Relaxed structures: Pd(001) on TiO2(101) (anatase structure)

The metal film is strained to fit the substrate, and the learned potential PET-MAD placed it. DFT then relaxed the substrate's upper half and the film's two nearest planes, with the rest of the film rigid.

The substrate's slab alone (48 O and 24 Ti atoms), relaxed in r2SCAN+rVV10:
72
Lattice="-4.1556 3.5429 0 -9.3766 -10.6286 0 0 0 28.0128" pbc="T T F"
O -9.373 -8.618 5.5
O -8.068 -5.075 5.5
O -6.762 -1.533 5.5
O -5.457 2.01 5.5
O -10.72 -6.11 6.119
O -9.415 -2.567 6.119
O -3.954 -2.567 6.119
O -2.648 0.976 6.119
Ti -10.883 -8.061 6.312
Ti -9.578 -4.518 6.312
Ti -4.117 -4.518 6.312
Ti -2.812 -0.976 6.312
O -12.723 -7.383 6.902
O -7.262 -7.383 6.902
O -5.957 -3.84 6.902
O -4.652 -0.298 6.902
Ti -8.261 -9.027 6.95
Ti -6.956 -5.484 6.95
Ti -5.651 -1.941 6.95
Ti -4.346 1.602 6.95
O -10.04 -8.372 7.853
O -8.734 -4.829 7.853
O -7.429 -1.286 7.853
O -1.968 -1.286 7.853
O -12.087 -5.606 8.957
O -6.627 -5.606 8.957
O -5.321 -2.063 8.957
O -4.016 1.48 8.957
Ti -9.616 -8.528 9.723
Ti -8.311 -4.986 9.723
Ti -7.006 -1.443 9.723
Ti -1.545 -1.443 9.723
O -9.312 -6.629 9.87
O -8.007 -3.086 9.87
O -6.702 0.457 9.87
O -1.241 0.457 9.87
O -11.373 -7.881 10.398
O -10.067 -4.338 10.398
O -4.607 -4.338 10.398
O -3.301 -0.796 10.398
Ti -11.104 -5.968 10.512
Ti -5.644 -5.968 10.512
Ti -4.338 -2.426 10.512
Ti -3.033 1.117 10.512
O -8.591 -8.906 11.332
O -7.286 -5.363 11.332
O -5.981 -1.82 11.332
O -4.675 1.723 11.332
O -10.64 -6.139 12.423
O -9.335 -2.596 12.423
O -3.874 -2.596 12.423
O -2.569 0.947 12.423
Ti -8.225 -9.041 13.365
O -13.389 -7.138 13.384
O -7.928 -7.138 13.384
Ti -6.919 -5.498 13.365
O -6.623 -3.595 13.384
Ti -5.614 -1.955 13.365
O -5.318 -0.052 13.384
Ti -4.309 1.587 13.365
Ti -9.77 -6.46 13.938
Ti -8.464 -2.917 13.938
Ti -3.003 -2.917 13.938
Ti -1.698 0.626 13.938
O -9.94 -8.409 14.149
O -8.634 -4.866 14.149
O -7.329 -1.323 14.149
O -1.869 -1.323 14.149
O -11.274 -5.906 14.79
O -5.813 -5.906 14.79
O -4.508 -2.363 14.79
O -3.202 1.18 14.79

The strained film alone (40 Pd atoms), relaxed in r2SCAN+rVV10:
40
Lattice="-4.1556 3.5429 0 -9.3766 -10.6286 0 0 0 28.0128" pbc="T T F"
Pd -10.724 -8.561 17.156
Pd -12.802 -6.789 17.156
Pd -8.849 -6.435 17.156
Pd -10.927 -4.663 17.156
Pd -6.973 -4.309 17.156
Pd -9.051 -2.538 17.156
Pd -5.098 -2.183 17.156
Pd -7.176 -0.412 17.156
Pd -3.223 -0.058 17.156
Pd -5.301 1.714 17.156
Pd -8.747 -8.383 19.044
Pd -10.825 -6.612 19.044
Pd -6.871 -6.257 19.044
Pd -8.949 -4.486 19.044
Pd -4.996 -4.131 19.044
Pd -7.074 -2.36 19.044
Pd -3.121 -2.006 19.044
Pd -5.199 -0.234 19.044
Pd -1.245 0.12 19.044
Pd -3.323 1.891 19.044
Pd -10.722 -8.559 20.935
Pd -12.8 -6.788 20.935
Pd -8.847 -6.433 20.935
Pd -10.925 -4.662 20.935
Pd -6.971 -4.308 20.935
Pd -9.049 -2.536 20.935
Pd -5.096 -2.182 20.935
Pd -7.174 -0.41 20.935
Pd -3.221 -0.056 20.935
Pd -5.299 1.715 20.935
Pd -8.745 -8.382 22.881
Pd -10.823 -6.61 22.881
Pd -6.87 -6.256 22.881
Pd -8.948 -4.485 22.881
Pd -4.995 -4.13 22.881
Pd -7.073 -2.359 22.881
Pd -3.119 -2.005 22.881
Pd -5.197 -0.233 22.881
Pd -1.244 0.121 22.881
Pd -3.322 1.893 22.881
